Relaxed structures: P63/mmc Sr(10-11) on C2/m TiO(201)

2 cells of Sr(10-11) on 2 of TiO(201), with [2-1-1-3] along [010]; the film is strained by +2.7% and −0.6% in the plane and −0.9% along its normal. The learned potential PET-MAD placed the film on the substrate, for up to three pairs of terminations. DFT then relaxed up to 6 Å on each side of the interface, with the rest of the substrate held and the rest of the film rigid, and the same atoms of each slab alone.

The interface (O40Sr16Ti40), relaxed in r2SCAN+rVV10:
96
Lattice="-8.2565 0 0 -2.0641 -8.4666 0 0 0 38.4" pbc="T T F"
O -8.26 -1.334 7.668
O -4.132 -1.334 7.668
Ti -6.199 -1.218 8.119
Ti -2.071 -1.218 8.119
Ti -8.265 -2.981 8.63
Ti -4.137 -2.981 8.63
O -8.261 -5.005 8.772
O -4.132 -5.005 8.772
Ti -6.198 -4.872 9.056
Ti -2.07 -4.872 9.056
O -6.198 -6.893 9.389
O -2.07 -6.893 9.389
Ti -8.26 -6.925 9.513
Ti -4.132 -6.925 9.513
O -6.2 -0.471 9.906
O -2.071 -0.471 9.906
Ti -6.195 -2.464 10.433
Ti -2.067 -2.464 10.433
O -8.259 -2.477 10.565
O -4.131 -2.477 10.565
Ti -8.257 -4.545 10.995
Ti -4.129 -4.545 10.995
O -6.192 -4.462 11.052
O -2.064 -4.462 11.052
Ti -6.198 -6.479 11.453
Ti -2.07 -6.479 11.453
Ti -8.259 -8.348 11.854
Ti -4.13 -8.348 11.854
O -6.195 -8.435 12.032
O -2.067 -8.435 12.032
O -6.193 -1.896 12.463
O -2.065 -1.896 12.463
Ti -8.257 -1.976 12.555
Ti -4.129 -1.976 12.555
O -8.26 -3.963 12.974
O -4.132 -3.963 12.974
Ti -8.257 -5.933 13.407
Ti -4.128 -5.933 13.407
O -6.192 -6.009 13.538
O -2.064 -6.009 13.538
O -8.257 -7.943 13.914
O -4.128 -7.943 13.914
Ti -6.193 -8.03 14.116
Ti -2.065 -8.03 14.117
Ti -6.195 -1.48 14.493
Ti -2.067 -1.479 14.494
Ti -8.258 -3.382 14.852
Ti -4.129 -3.381 14.852
O -6.194 -3.473 15.07
O -2.066 -3.472 15.069
O -8.259 -5.407 15.49
O -4.131 -5.407 15.49
Ti -6.194 -5.468 15.6
Ti -2.067 -5.47 15.598
O -6.197 -7.455 16.04
O -2.069 -7.454 16.041
Ti -8.259 -0.963 16.448
O -6.193 -1.028 16.489
Ti -4.128 -0.962 16.456
O -2.066 -1.03 16.495
O -8.26 -2.991 16.94
O -4.132 -2.991 16.939
Ti -6.194 -3.08 17.151
Ti -2.07 -3.086 17.152
Ti -8.267 -4.986 17.591
Ti -4.133 -4.983 17.593
Ti -6.193 -6.928 17.983
Ti -2.072 -6.925 17.984
O -8.261 -6.944 18.174
O -4.132 -6.94 18.171
Ti -6.182 -0.454 18.38
Ti -2.064 -0.449 18.391
O -8.253 -0.468 18.475
O -4.125 -0.469 18.488
O -6.18 -2.354 19.085
O -2.069 -2.358 19.079
Ti -6.196 -4.305 19.387
Ti -2.086 -4.306 19.409
O -8.258 -4.356 19.549
O -4.136 -4.352 19.569
Sr -8.246 -1.993 20.491
Sr -4.112 -1.947 20.576
Sr -8.286 -6.401 20.923
Sr -4.211 -6.369 20.996
Sr -1.914 -4.321 23.845
Sr -0.635 -0.221 24.002
Sr -6.057 -3.648 24.171
Sr -6.825 -7.953 24.375
Sr -4.027 -6.358 27.097
Sr -2.995 -2.124 27.097
Sr -8.175 -5.19 27.637
Sr -7.144 -0.957 27.637
Sr -6.269 -8.008 30.316
Sr -5.237 -3.775 30.316
Sr -2.143 -6.828 30.806
Sr -1.111 -2.595 30.806

The strained slab of P63/mmc Sr(10-11) alone (Sr16), relaxed in r2SCAN+rVV10:
16
Lattice="-8.2565 0 0 -2.0641 -8.4666 0 0 0 24" pbc="T T F"
Sr -8.936 -7.276 6.927
Sr -7.904 -3.042 6.927
Sr -4.808 -6.094 7.412
Sr -3.776 -1.861 7.412
Sr -1.874 -4.68 10.098
Sr -0.842 -0.446 10.098
Sr -7.047 -7.74 10.631
Sr -6.015 -3.506 10.631
Sr -4.07 -6.33 13.363
Sr -3.038 -2.097 13.363
Sr -8.218 -5.162 13.903
Sr -7.186 -0.929 13.903
Sr -6.311 -7.98 16.582
Sr -5.279 -3.747 16.582
Sr -2.185 -6.8 17.073
Sr -1.153 -2.567 17.073

The interface (O40Sr16Ti40), relaxed in r2SCAN+rVV10:
96
Lattice="-8.2565 0 0 -2.0641 -8.4666 0 0 0 38.4" pbc="T T F"
O -6.203 -0.749 7.423
O -2.075 -0.749 7.423
O -8.262 -2.696 7.819
O -4.134 -2.696 7.819
Ti -6.199 -2.484 7.92
Ti -2.071 -2.484 7.92
O -6.197 -4.61 8.072
O -2.069 -4.61 8.072
Ti -8.263 -4.642 8.48
Ti -4.135 -4.642 8.48
Ti -6.202 -6.41 8.933
Ti -2.074 -6.41 8.933
Ti -8.261 -8.322 9.076
Ti -4.132 -8.322 9.076
O -6.197 -8.418 9.29
O -2.069 -8.418 9.29
Ti -8.259 -1.989 9.798
Ti -4.131 -1.989 9.798
O -6.196 -1.944 9.796
O -2.068 -1.944 9.796
O -8.262 -3.963 10.306
O -4.134 -3.963 10.306
Ti -8.258 -5.95 10.765
Ti -4.13 -5.95 10.765
O -6.195 -5.975 10.901
O -2.066 -5.975 10.901
O -8.258 -7.963 11.261
O -4.13 -7.963 11.261
Ti -6.193 -8.025 11.402
Ti -2.065 -8.025 11.402
Ti -6.199 -1.466 11.835
Ti -2.071 -1.466 11.835
Ti -8.258 -3.361 12.224
Ti -4.129 -3.361 12.224
O -6.194 -3.448 12.378
O -2.066 -3.448 12.378
O -8.257 -5.376 12.774
O -4.128 -5.376 12.774
Ti -6.192 -5.452 12.906
Ti -2.064 -5.452 12.906
O -6.192 -7.444 13.334
O -2.064 -7.444 13.334
Ti -8.26 -0.964 13.719
Ti -4.132 -0.96 13.718
O -6.195 -1.047 13.857
O -2.067 -1.047 13.858
O -8.259 -2.97 14.292
O -4.13 -2.969 14.291
Ti -6.195 -3.072 14.494
Ti -2.067 -3.072 14.493
Ti -8.255 -4.963 14.875
Ti -4.127 -4.965 14.868
Ti -6.192 -6.85 15.271
Ti -2.063 -6.851 15.255
O -8.259 -6.932 15.404
O -4.128 -6.934 15.405
O -8.262 -0.433 15.765
O -4.133 -0.437 15.761
Ti -6.199 -0.468 15.911
Ti -2.068 -0.469 15.912
O -6.196 -2.481 16.398
O -2.065 -2.479 16.401
O -8.253 -4.536 16.893
Ti -6.193 -4.488 16.854
O -4.124 -4.542 16.876
Ti -2.058 -4.485 16.853
O -2.06 -6.487 17.437
Ti -8.262 -6.68 17.538
Ti -4.117 -6.682 17.542
O -6.187 -6.49 17.498
Ti -4.137 -0.044 17.718
Ti -0.009 -0.029 17.727
Ti -6.214 -1.807 18.246
Ti -2.081 -1.812 18.256
Ti -8.234 -3.776 18.694
Ti -4.107 -3.799 18.669
O -8.274 -1.767 18.709
O -4.152 -1.788 18.689
O -6.176 -3.835 18.828
O -2.052 -3.847 18.827
Sr -6.145 -5.838 20.319
Sr -1.997 -5.515 20.665
Sr -4.305 -1.253 21.16
Sr -8.508 -1.051 21.183
Sr -6.934 -3.73 23.892
Sr -8.165 -7.832 24.15
Sr -4.057 -7.026 24.381
Sr -2.788 -2.846 24.517
Sr -9.273 -5.539 27.217
Sr -8.241 -1.306 27.217
Sr -5.165 -4.372 27.757
Sr -4.133 -0.138 27.757
Sr -3.258 -7.19 30.436
Sr -2.226 -2.956 30.436
Sr -7.388 -6.01 30.927
Sr -6.356 -1.776 30.927

The interface (O40Sr16Ti40), relaxed in r2SCAN+rVV10:
96
Lattice="-8.2565 0 0 -2.0641 -8.4666 0 0 0 38.4" pbc="T T F"
O -6.193 -6.985 7.445
O -2.065 -6.985 7.445
Ti -8.27 -7.312 7.538
Ti -4.142 -7.312 7.538
O -6.199 -0.626 7.997
O -2.07 -0.626 7.997
O -8.26 -2.563 8.494
O -4.132 -2.563 8.494
Ti -6.199 -2.456 8.624
Ti -2.071 -2.456 8.624
O -6.194 -4.437 8.837
O -2.066 -4.437 8.837
Ti -8.259 -4.495 9.117
Ti -4.13 -4.495 9.117
Ti -6.197 -6.429 9.319
Ti -2.069 -6.429 9.319
Ti -8.262 -8.346 9.903
Ti -4.133 -8.346 9.903
O -6.197 -8.396 10.042
O -2.069 -8.396 10.042
Ti -8.258 -1.958 10.513
Ti -4.13 -1.958 10.513
O -6.194 -1.926 10.502
O -2.066 -1.926 10.502
O -8.26 -3.956 10.974
O -4.132 -3.956 10.974
O -6.195 -5.979 11.53
O -2.067 -5.979 11.53
Ti -8.258 -5.93 11.454
Ti -4.13 -5.93 11.454
O -8.257 -7.917 11.989
O -4.129 -7.917 11.989
Ti -6.191 -8.006 12.109
Ti -2.063 -8.006 12.109
Ti -6.199 -1.447 12.528
Ti -2.071 -1.447 12.528
Ti -8.257 -3.33 12.865
Ti -4.128 -3.33 12.865
O -6.192 -3.442 13.092
O -2.064 -3.442 13.092
O -8.257 -5.376 13.468
O -4.128 -5.376 13.468
Ti -6.192 -5.452 13.599
Ti -2.064 -5.452 13.599
O -6.192 -7.416 14.025
O -2.064 -7.415 14.026
Ti -8.258 -0.947 14.38
Ti -4.13 -0.948 14.386
O -6.194 -1.065 14.536
O -2.065 -1.066 14.535
O -4.131 -2.963 14.95
O -8.259 -2.963 14.95
Ti -6.194 -3.103 15.242
Ti -2.066 -3.106 15.239
Ti -8.257 -4.923 15.614
Ti -4.13 -4.926 15.604
O -8.254 -6.92 16.047
O -4.128 -6.92 16.045
Ti -6.191 -6.792 15.955
Ti -2.063 -6.792 15.96
O -8.256 -0.421 16.362
O -4.128 -0.416 16.374
Ti -6.189 -0.471 16.561
Ti -2.067 -0.469 16.558
O -2.069 -2.463 17.149
O -6.189 -2.458 17.156
Ti -6.188 -4.424 17.669
Ti -2.071 -4.433 17.672
O -8.256 -4.607 17.762
O -4.131 -4.61 17.755
Ti -8.254 -6.725 18.147
Ti -4.128 -6.724 18.149
O -6.192 -6.437 18.123
O -2.063 -6.44 18.142
Ti -8.256 -0.011 18.258
Ti -4.124 -0.006 18.283
Ti -6.178 -1.665 18.983
Ti -2.071 -1.676 18.964
O -4.114 -1.556 19.472
O -8.253 -1.533 19.451
Sr -8.273 -3.796 20.447
Sr -4.154 -3.845 20.546
Sr -2.015 -8.057 21.299
Sr -6.087 -8.222 21.424
Sr -7.763 -5.733 24.23
Sr -6.475 -1.624 24.22
Sr -2.339 -2.391 24.442
Sr -3.617 -6.591 24.72
Sr -6.438 -8.126 27.399
Sr -5.406 -3.893 27.399
Sr -1.258 -5.06 27.939
Sr -0.226 -0.827 27.939
Sr -4.197 -6.476 30.619
Sr -3.165 -2.242 30.619
Sr -8.323 -7.655 31.109
Sr -7.291 -3.422 31.109
